Relaxed structures from a DFT study of the etch step (*O)3Si(OH) + HCl(g) + H2O(g) → (*O)3SiCl + H2O(g) + H2O(g) (HCl replacing OH, with H2O as the proton's relay) on amorphous SiO2 with 4.1 OH per nm²

They can include metastable forms and reference structures, such as a clean host or a free molecule. Learned potentials proposed many of the starting structures, and made any amorphous part.

A slab (ClH15O61Si29), relaxed in r2SCAN+rVV10 with the first 34 atoms held:
106
Lattice="12.0481 0 0 -0.1842 12.0409 0 0 0 25" pbc="T T F"
H 6.495 8.504 6
H 1.397 2.37 6.221
H 5.891 4.253 6.189
H 11.44 11.547 6.235
O 0.269 11.591 6.618
O 0.771 2.226 6.933
O 8.161 3.645 7.092
H 10.633 4.226 7.212
Si 6.606 3.958 7.436
Si 6.571 8.685 7.449
Si 0.771 0.764 7.654
O 7.192 10.182 7.744
H 2.94 4.14 7.884
Si 9.444 3.98 8.027
O 5.941 2.668 8.148
O 7.549 7.546 8.092
O 5.076 8.57 8.086
O 2.237 0.405 8.21
O 6.488 5.182 8.481
O 9.145 0.083 8.704
O 11.695 0.874 8.784
O 9.067 5.368 8.81
O 3.884 10.753 8.875
O 9.703 2.679 8.951
Si 7.654 6.183 8.968
Si 7.948 10.878 9.001
Si 3.326 0.06 9.347
Si 10.2 1.178 9.301
Si 4.285 9.267 9.312
O 8.806 9.659 9.647
O 2.968 8.441 9.835
O 6.863 11.426 10.101
O 5.329 9.28 10.562
O 2.308 11.819 10.685
Si 3.013 4.292 9.327
O 3.02 5.889 9.453
O 4.472 1.161 9.658
Si 5.359 2.513 9.662
O 4.381 3.743 9.99
O 1.8 3.584 10.137
O 7.323 6.422 10.535
Si 2.847 7.018 10.563
O 6.532 2.609 10.789
O 10.349 1.104 10.904
O 1.393 6.795 11.246
Si 9.193 9.477 11.221
O 11.735 3.286 11.549
O 10.662 10.027 11.535
O 4.128 7.027 11.574
O 9.034 3.19 11.749
Si 1.305 3.317 11.662
O 9.004 7.962 11.72
Si 7.104 11.491 11.701
Si 10.45 2.382 11.909
Si 4.964 8.392 11.909
Si 7.611 2.437 11.984
Si 7.664 7.074 11.967
Si 2.001 0.285 12.14
O 7.958 0.86 12.058
O 8.155 10.349 12.105
O 1.956 1.917 12.195
O 0.326 11.795 12.406
O 6.406 7.976 12.499
O 1.724 4.594 12.599
Si 1.182 6.13 12.717
O 5.85 11.321 12.712
O 3.986 9.255 12.859
Si 11.378 10.62 12.862
O 7.966 6.02 13.148
O 11.726 6.118 13.332
O 2.767 11.624 13.262
O 10.682 1.879 13.412
O 7.098 2.782 13.483
O 0.147 9.353 13.451
O 1.947 7.217 13.666
Si 3.355 10.269 13.95
O 10.298 11.302 13.889
Si 1.139 8.457 14.377
Si 5.941 11.263 14.354
Si 10.283 0.777 14.523
H 8.01 10.403 14.486
Si 8.291 6.334 14.72
Si 7.323 1.896 14.843
O 9.738 7.074 14.796
O 6.176 0.742 14.907
O 8.721 1.07 14.89
Si 11.245 6.517 14.854
O 2.268 9.498 14.874
O 7.13 10.288 14.864
O 4.554 10.698 14.937
H 7.014 8.14 15.189
O 7.143 7.212 15.42
O 0.173 7.694 15.437
O 8.43 4.927 15.538
Cl 1.648 2.92 15.62
O 11.171 0.933 15.846
H 4.54 1.388 15.77
H 11.99 1.455 15.829
H 9.339 4.762 15.847
O 11.209 5.201 15.807
H 11.976 4.611 15.875
H 3.115 2.486 16.031
O 6.966 2.826 16.114
H 7.404 3.705 16.077
O 4.185 2.077 16.364
H 4.91 2.727 16.43

A slab (ClH15O61Si29), relaxed in r2SCAN+rVV10 with the first 34 atoms held:
106
Lattice="12.0481 0 0 -0.1842 12.0409 0 0 0 25" pbc="T T F"
H 6.495 8.504 6
H 1.397 2.37 6.221
H 5.891 4.253 6.189
H 11.44 11.547 6.235
O 0.269 11.591 6.618
O 0.771 2.226 6.933
O 8.161 3.645 7.092
H 10.633 4.226 7.212
Si 6.606 3.958 7.436
Si 6.571 8.685 7.449
Si 0.771 0.764 7.654
O 7.192 10.182 7.744
H 2.94 4.14 7.884
Si 9.444 3.98 8.027
O 5.941 2.668 8.148
O 7.549 7.546 8.092
O 5.076 8.57 8.086
O 2.237 0.405 8.21
O 6.488 5.182 8.481
O 9.145 0.083 8.704
O 11.695 0.874 8.784
O 9.067 5.368 8.81
O 3.884 10.753 8.875
O 9.703 2.679 8.951
Si 7.654 6.183 8.968
Si 7.948 10.878 9.001
Si 3.326 0.06 9.347
Si 10.2 1.178 9.301
Si 4.285 9.267 9.312
O 8.806 9.659 9.647
O 2.968 8.441 9.835
O 6.863 11.426 10.101
O 5.329 9.28 10.562
O 2.308 11.819 10.685
Si 3.016 4.296 9.333
O 3.004 5.891 9.474
O 4.472 1.165 9.662
Si 5.367 2.515 9.669
O 4.391 3.751 9.987
O 1.816 3.584 10.16
O 7.308 6.414 10.533
Si 2.845 7.024 10.583
O 6.533 2.621 10.812
O 10.353 1.088 10.9
Si 9.203 9.462 11.21
O 1.407 6.789 11.301
O 10.7 9.958 11.479
O 11.738 3.272 11.551
O 4.13 7.038 11.587
Si 1.305 3.307 11.675
O 8.995 7.948 11.703
Si 7.118 11.488 11.704
O 9.06 3.178 11.764
Si 10.467 2.351 11.917
Si 4.96 8.409 11.915
O 7.976 0.861 12.043
Si 7.63 2.435 11.993
Si 7.645 7.082 11.957
Si 2.008 0.276 12.143
O 8.187 10.356 12.097
O 1.949 1.909 12.223
O 0.335 11.767 12.359
O 6.409 8.008 12.486
O 1.699 4.568 12.65
O 5.88 11.344 12.739
Si 1.183 6.115 12.769
Si 11.44 10.544 12.791
O 3.986 9.271 12.865
O 7.912 6.049 13.165
O 0.257 9.298 13.349
O 2.764 11.623 13.27
O 10.73 1.809 13.404
O 11.723 6.125 13.382
O 7.18 2.762 13.522
O 1.975 7.162 13.74
O 10.351 11.183 13.826
Si 3.374 10.287 13.969
Si 1.184 8.45 14.381
Si 5.966 11.293 14.388
Si 10.382 0.643 14.474
H 8.033 10.426 14.538
Si 8.226 6.505 14.707
O 9.69 7.228 14.693
Si 7.471 1.832 14.836
O 8.828 0.941 14.861
Si 11.177 6.625 14.852
O 2.297 9.495 14.893
O 7.14 10.273 14.871
O 4.577 10.718 14.945
O 6.292 0.746 14.976
H 7.028 8.384 15.131
O 7.1 7.441 15.35
O 0.146 7.766 15.431
O 8.347 5.161 15.634
O 11.37 0.641 15.727
H 7.657 3.789 15.903
H 9.287 5.04 15.903
O 10.964 5.391 15.872
O 7.471 2.827 16.128
H 11.484 1.416 16.311
H 11.544 4.758 16.329
H 8.291 2.551 17.334
Cl 11.547 3.027 17.662
H 9.973 2.665 17.951
O 8.89 2.389 18.163
H 8.57 2.941 18.887

A slab (ClH15O61Si29), relaxed in r2SCAN+rVV10 with the first 34 atoms held:
106
Lattice="12.0481 0 0 -0.1842 12.0409 0 0 0 25" pbc="T T F"
H 6.495 8.504 6
H 1.397 2.37 6.221
H 5.891 4.253 6.189
H 11.44 11.547 6.235
O 0.269 11.591 6.618
O 0.771 2.226 6.933
O 8.161 3.645 7.092
H 10.633 4.226 7.212
Si 6.606 3.958 7.436
Si 6.571 8.685 7.449
Si 0.771 0.764 7.654
O 7.192 10.182 7.744
H 2.94 4.14 7.884
Si 9.444 3.98 8.027
O 5.941 2.668 8.148
O 7.549 7.546 8.092
O 5.076 8.57 8.086
O 2.237 0.405 8.21
O 6.488 5.182 8.481
O 9.145 0.083 8.704
O 11.695 0.874 8.784
O 9.067 5.368 8.81
O 3.884 10.753 8.875
O 9.703 2.679 8.951
Si 7.654 6.183 8.968
Si 7.948 10.878 9.001
Si 3.326 0.06 9.347
Si 10.2 1.178 9.301
Si 4.285 9.267 9.312
O 8.806 9.659 9.647
O 2.968 8.441 9.835
O 6.863 11.426 10.101
O 5.329 9.28 10.562
O 2.308 11.819 10.685
Si 3.009 4.298 9.33
O 3.009 5.893 9.464
O 4.471 1.165 9.663
Si 5.361 2.519 9.664
O 4.377 3.747 9.987
O 1.801 3.596 10.156
O 7.317 6.416 10.536
Si 2.853 7.023 10.577
O 6.537 2.65 10.787
O 10.344 1.093 10.905
Si 9.212 9.465 11.208
O 1.413 6.786 11.289
O 10.712 9.96 11.473
O 11.728 3.277 11.557
O 4.136 7.034 11.581
Si 1.297 3.31 11.67
O 9.004 7.952 11.706
Si 7.118 11.472 11.715
O 9.051 3.171 11.807
Si 10.462 2.351 11.927
Si 4.961 8.409 11.915
O 7.93 0.871 12.032
Si 7.602 2.444 11.989
Si 7.653 7.088 11.962
Si 2.009 0.281 12.138
O 8.221 10.376 12.087
O 1.944 1.914 12.217
O 0.339 11.767 12.347
O 6.41 8.008 12.487
O 1.695 4.566 12.652
Si 1.188 6.117 12.754
Si 11.451 10.541 12.783
O 5.906 11.267 12.772
O 3.966 9.264 12.853
O 7.93 6.056 13.172
O 0.263 9.287 13.333
O 2.76 11.63 13.268
O 10.767 1.8 13.411
O 11.725 6.136 13.362
O 7.087 2.785 13.495
O 1.983 7.155 13.733
O 10.408 11.186 13.861
Si 3.37 10.289 13.958
Si 10.299 0.641 14.433
Si 1.192 8.447 14.367
Si 5.972 11.263 14.426
O 8.745 0.963 14.724
Si 8.229 6.495 14.721
O 9.708 7.182 14.746
Si 7.383 1.846 14.8
Si 11.201 6.619 14.842
O 2.287 9.502 14.885
O 7.16 10.292 14.926
O 4.554 10.708 14.946
O 6.23 0.742 14.967
H 7.083 8.404 15.125
O 7.118 7.457 15.344
O 0.162 7.763 15.424
O 8.33 5.14 15.638
H 7.736 10.554 15.68
O 11.149 0.857 15.817
O 11.108 5.341 15.862
H 7.609 3.727 15.985
H 9.232 5.01 15.976
O 7.434 2.763 16.137
H 11.904 4.871 16.118
H 11.137 0.055 16.365
H 10.023 1.701 17.083
H 8.497 2.085 17.209
Cl 8.98 10.925 17.354
H 9.092 0.477 17.624
O 9.251 1.628 17.687

A slab (ClH15O61Si29), relaxed in r2SCAN+rVV10 with the first 34 atoms held:
106
Lattice="12.0481 0 0 -0.1842 12.0409 0 0 0 25" pbc="T T F"
H 6.495 8.504 6
H 1.397 2.37 6.221
H 5.891 4.253 6.189
H 11.44 11.547 6.235
O 0.269 11.591 6.618
O 0.771 2.226 6.933
O 8.161 3.645 7.092
H 10.633 4.226 7.212
Si 6.606 3.958 7.436
Si 6.571 8.685 7.449
Si 0.771 0.764 7.654
O 7.192 10.182 7.744
H 2.94 4.14 7.884
Si 9.444 3.98 8.027
O 5.941 2.668 8.148
O 7.549 7.546 8.092
O 5.076 8.57 8.086
O 2.237 0.405 8.21
O 6.488 5.182 8.481
O 9.145 0.083 8.704
O 11.695 0.874 8.784
O 9.067 5.368 8.81
O 3.884 10.753 8.875
O 9.703 2.679 8.951
Si 7.654 6.183 8.968
Si 7.948 10.878 9.001
Si 3.326 0.06 9.347
Si 10.2 1.178 9.301
Si 4.285 9.267 9.312
O 8.806 9.659 9.647
O 2.968 8.441 9.835
O 6.863 11.426 10.101
O 5.329 9.28 10.562
O 2.308 11.819 10.685
Si 3.012 4.297 9.334
O 2.998 5.892 9.479
O 4.473 1.166 9.664
Si 5.366 2.518 9.67
O 4.386 3.752 9.986
O 1.811 3.584 10.162
O 7.309 6.416 10.532
Si 2.844 7.026 10.589
O 6.534 2.638 10.812
O 10.36 1.091 10.901
Si 9.203 9.46 11.209
O 1.412 6.794 11.316
O 10.706 9.95 11.459
O 11.741 3.271 11.57
O 4.133 7.041 11.588
Si 1.31 3.31 11.681
O 8.994 7.95 11.705
Si 7.121 11.493 11.705
O 9.068 3.178 11.788
Si 10.472 2.348 11.923
Si 4.962 8.411 11.917
O 7.984 0.869 12.01
Si 7.629 2.439 11.994
Si 7.645 7.081 11.959
Si 2.012 0.28 12.14
O 8.198 10.366 12.1
O 1.953 1.91 12.226
O 0.336 11.77 12.346
O 6.412 8.014 12.486
O 1.704 4.567 12.654
Si 1.186 6.113 12.782
Si 11.472 10.518 12.759
O 5.892 11.362 12.751
O 3.99 9.278 12.866
O 7.906 6.04 13.16
O 0.312 9.281 13.287
O 2.759 11.626 13.271
O 10.747 1.779 13.408
O 11.724 6.132 13.386
O 7.173 2.742 13.526
O 1.987 7.147 13.76
O 10.398 11.132 13.83
Si 3.372 10.29 13.97
Si 10.351 0.592 14.426
Si 1.195 8.445 14.372
Si 5.957 11.303 14.403
H 8 10.389 14.511
Si 8.219 6.494 14.706
O 9.673 7.242 14.677
O 8.779 0.814 14.753
Si 7.481 1.803 14.83
Si 11.163 6.644 14.85
O 2.295 9.5 14.894
O 7.118 10.265 14.881
O 4.566 10.729 14.95
O 6.272 0.755 15.004
H 7.003 8.362 15.138
O 7.082 7.419 15.345
O 0.122 7.808 15.407
O 8.366 5.153 15.627
O 11.178 0.674 15.813
H 9.305 5.074 15.919
O 10.971 5.432 15.892
H 7.767 3.725 15.95
H 11.722 1.462 16.056
O 7.679 2.745 16.136
H 11.596 4.759 16.255
H 9.981 1.162 17.132
H 8.876 2.317 17.128
Cl 0.123 3.114 17.234
H 10.533 2.559 17.596
O 9.653 1.933 17.656

A slab (ClH11O59Si29), relaxed in r2SCAN+rVV10 with the first 34 atoms held:
100
Lattice="12.0481 0 0 -0.1842 12.0409 0 0 0 25" pbc="T T F"
H 6.495 8.504 6
H 1.397 2.37 6.221
H 5.891 4.253 6.189
H 11.44 11.547 6.235
O 0.269 11.591 6.618
O 0.771 2.226 6.933
O 8.161 3.645 7.092
H 10.633 4.226 7.212
Si 6.606 3.958 7.436
Si 6.571 8.685 7.449
Si 0.771 0.764 7.654
O 7.192 10.182 7.744
H 2.94 4.14 7.884
Si 9.444 3.98 8.027
O 5.941 2.668 8.148
O 7.549 7.546 8.092
O 5.076 8.57 8.086
O 2.237 0.405 8.21
O 6.488 5.182 8.481
O 9.145 0.083 8.704
O 11.695 0.874 8.784
O 9.067 5.368 8.81
O 3.884 10.753 8.875
O 9.703 2.679 8.951
Si 7.654 6.183 8.968
Si 7.948 10.878 9.001
Si 3.326 0.06 9.347
Si 10.2 1.178 9.301
Si 4.285 9.267 9.312
O 8.806 9.659 9.647
O 2.968 8.441 9.835
O 6.863 11.426 10.101
O 5.329 9.28 10.562
O 2.308 11.819 10.685
Si 3.009 4.294 9.33
O 3.002 5.89 9.452
O 4.473 1.164 9.661
Si 5.363 2.518 9.674
O 4.383 3.751 9.986
O 1.805 3.58 10.153
O 7.309 6.428 10.528
Si 2.849 7.017 10.569
O 6.508 2.622 10.846
O 10.316 1.084 10.905
Si 9.212 9.47 11.209
O 1.411 6.781 11.279
O 11.723 3.253 11.541
O 10.698 9.988 11.494
O 4.146 7.016 11.559
Si 1.294 3.303 11.669
O 8.996 7.962 11.707
Si 7.101 11.468 11.701
O 9.023 3.165 11.786
Si 10.441 2.354 11.916
Si 4.954 8.395 11.906
Si 7.591 2.437 12.043
Si 7.649 7.088 11.956
Si 2.011 0.274 12.146
O 7.896 0.852 12.116
O 8.208 10.376 12.1
O 1.948 1.908 12.221
O 0.333 11.781 12.379
O 6.405 8.005 12.491
O 1.685 4.565 12.637
Si 1.173 6.116 12.749
O 5.848 11.209 12.685
O 3.936 9.233 12.835
Si 11.433 10.562 12.815
O 7.934 6.035 13.135
O 11.711 6.152 13.335
O 2.768 11.609 13.27
O 10.701 1.82 13.406
O 0.235 9.308 13.364
O 7.165 2.775 13.591
O 1.968 7.165 13.715
O 10.355 11.212 13.871
Si 3.351 10.248 13.953
Si 5.959 11.163 14.329
Si 1.163 8.434 14.377
H 8.002 10.249 14.365
Si 10.351 0.676 14.489
Si 8.271 6.42 14.694
O 9.708 7.178 14.706
O 6.262 0.637 14.84
O 7.155 10.182 14.823
O 8.816 0.998 14.926
Si 7.395 1.764 14.856
Si 11.199 6.573 14.851
O 2.272 9.485 14.891
O 4.578 10.617 14.926
H 7.018 8.238 15.2
O 7.117 7.293 15.387
O 0.143 7.743 15.424
O 8.527 5.056 15.529
O 11.352 0.742 15.75
O 11.246 5.296 15.836
H 7.796 4.559 15.915
H 10.365 4.928 16.001
H 11.501 1.581 16.191
Cl 7.05 2.727 16.624

A slab (ClH11O59Si29), relaxed in r2SCAN+rVV10 with the first 34 atoms held:
100
Lattice="12.0481 0 0 -0.1842 12.0409 0 0 0 25" pbc="T T F"
H 6.495 8.504 6
H 1.397 2.37 6.221
H 5.891 4.253 6.189
H 11.44 11.547 6.235
O 0.269 11.591 6.618
O 0.771 2.226 6.933
O 8.161 3.645 7.092
H 10.633 4.226 7.212
Si 6.606 3.958 7.436
Si 6.571 8.685 7.449
Si 0.771 0.764 7.654
O 7.192 10.182 7.744
H 2.94 4.14 7.884
Si 9.444 3.98 8.027
O 5.941 2.668 8.148
O 7.549 7.546 8.092
O 5.076 8.57 8.086
O 2.237 0.405 8.21
O 6.488 5.182 8.481
O 9.145 0.083 8.704
O 11.695 0.874 8.784
O 9.067 5.368 8.81
O 3.884 10.753 8.875
O 9.703 2.679 8.951
Si 7.654 6.183 8.968
Si 7.948 10.878 9.001
Si 3.326 0.06 9.347
Si 10.2 1.178 9.301
Si 4.285 9.267 9.312
O 8.806 9.659 9.647
O 2.968 8.441 9.835
O 6.863 11.426 10.101
O 5.329 9.28 10.562
O 2.308 11.819 10.685
Si 3.009 4.296 9.331
O 3.013 5.892 9.46
O 4.471 1.163 9.658
Si 5.359 2.515 9.664
O 4.377 3.744 9.989
O 1.798 3.6 10.157
O 7.302 6.465 10.512
Si 2.858 7.021 10.572
O 6.525 2.618 10.801
O 10.33 1.091 10.904
Si 9.189 9.472 11.217
O 1.414 6.794 11.278
O 10.667 10.016 11.492
O 11.722 3.267 11.556
O 4.142 7.027 11.576
Si 1.291 3.311 11.671
O 9.003 7.964 11.74
Si 7.087 11.487 11.706
O 9.027 3.163 11.774
Si 10.442 2.356 11.925
Si 4.977 8.394 11.92
Si 7.59 2.442 12.008
Si 7.667 7.063 11.961
Si 2.005 0.285 12.138
O 7.92 0.861 12.094
O 8.161 10.355 12.105
O 1.956 1.921 12.217
O 0.318 11.811 12.354
O 6.415 7.956 12.52
O 1.685 4.576 12.646
Si 1.17 6.125 12.738
O 5.832 11.287 12.703
Si 11.409 10.606 12.8
O 3.979 9.241 12.866
O 7.995 5.896 13.004
O 11.701 6.15 13.325
O 0.225 9.35 13.34
O 2.747 11.608 13.259
O 10.723 1.81 13.407
O 7.065 2.808 13.508
O 1.933 7.177 13.731
O 10.343 11.249 13.861
Si 3.365 10.272 13.958
H 7.854 10.124 14.23
Si 1.14 8.477 14.354
Si 5.943 11.279 14.357
Si 10.281 0.701 14.492
Si 8.506 5.714 14.532
O 9.183 4.234 14.644
Si 7.347 1.881 14.827
O 9.669 6.825 14.845
O 6.196 0.762 14.873
O 8.754 1.086 14.885
Si 11.247 6.534 14.861
O 2.27 9.496 14.881
O 7.181 10.387 14.866
O 4.555 10.709 14.939
H 9.942 4.182 15.241
O 0.081 7.802 15.394
O 7.295 5.988 15.558
O 11.212 0.779 15.812
H 6.862 5.218 15.936
O 11.478 5.257 15.859
H 0.303 5.105 16.225
H 10.872 1.232 16.584
Cl 7.079 2.933 16.556

A slab (ClH11O59Si29), relaxed in r2SCAN+rVV10 with the first 34 atoms held:
100
Lattice="12.0481 0 0 -0.1842 12.0409 0 0 0 25" pbc="T T F"
H 6.495 8.504 6
H 1.397 2.37 6.221
H 5.891 4.253 6.189
H 11.44 11.547 6.235
O 0.269 11.591 6.618
O 0.771 2.226 6.933
O 8.161 3.645 7.092
H 10.633 4.226 7.212
Si 6.606 3.958 7.436
Si 6.571 8.685 7.449
Si 0.771 0.764 7.654
O 7.192 10.182 7.744
H 2.94 4.14 7.884
Si 9.444 3.98 8.027
O 5.941 2.668 8.148
O 7.549 7.546 8.092
O 5.076 8.57 8.086
O 2.237 0.405 8.21
O 6.488 5.182 8.481
O 9.145 0.083 8.704
O 11.695 0.874 8.784
O 9.067 5.368 8.81
O 3.884 10.753 8.875
O 9.703 2.679 8.951
Si 7.654 6.183 8.968
Si 7.948 10.878 9.001
Si 3.326 0.06 9.347
Si 10.2 1.178 9.301
Si 4.285 9.267 9.312
O 8.806 9.659 9.647
O 2.968 8.441 9.835
O 6.863 11.426 10.101
O 5.329 9.28 10.562
O 2.308 11.819 10.685
Si 3.009 4.295 9.331
O 3.007 5.891 9.462
O 4.471 1.163 9.658
Si 5.362 2.515 9.666
O 4.379 3.746 9.987
O 1.799 3.595 10.155
O 7.298 6.465 10.512
Si 2.854 7.021 10.574
O 6.524 2.617 10.806
O 10.333 1.095 10.904
Si 9.192 9.475 11.216
O 1.413 6.795 11.286
O 10.673 10.011 11.494
O 11.722 3.272 11.553
O 4.14 7.028 11.576
Si 1.291 3.311 11.67
O 9 7.965 11.734
Si 7.092 11.489 11.705
O 9.027 3.168 11.78
Si 10.442 2.362 11.923
Si 4.973 8.395 11.918
Si 7.591 2.44 12.017
Si 7.663 7.07 11.955
Si 2.006 0.285 12.139
O 7.93 0.861 12.085
O 8.168 10.36 12.104
O 1.953 1.919 12.216
O 0.322 11.805 12.363
O 6.408 7.955 12.525
O 1.69 4.574 12.643
Si 1.174 6.121 12.746
O 5.841 11.287 12.706
Si 11.411 10.601 12.804
O 3.978 9.243 12.865
O 7.984 5.914 13.014
O 11.706 6.142 13.337
O 0.225 9.344 13.348
O 2.755 11.613 13.26
O 10.726 1.817 13.406
O 7.075 2.794 13.517
O 1.938 7.178 13.735
O 10.339 11.241 13.864
Si 3.369 10.276 13.957
H 7.941 10.244 14.316
Si 1.148 8.478 14.359
Si 5.952 11.269 14.36
Si 10.292 0.702 14.487
Si 8.485 5.8 14.55
O 9.124 4.318 14.729
O 9.681 6.892 14.819
O 6.219 0.744 14.881
O 8.764 1.074 14.878
Si 7.356 1.884 14.851
Si 11.251 6.549 14.863
O 2.276 9.5 14.882
O 7.152 10.312 14.863
O 4.565 10.696 14.94
H 9.795 4.252 15.419
O 0.096 7.807 15.408
O 7.275 6.066 15.586
H 6.886 6.943 15.616
O 11.239 0.739 15.796
O 11.488 5.28 15.87
H 11.106 1.435 16.441
H 0.124 5.371 16.535
Cl 7.104 2.935 16.557
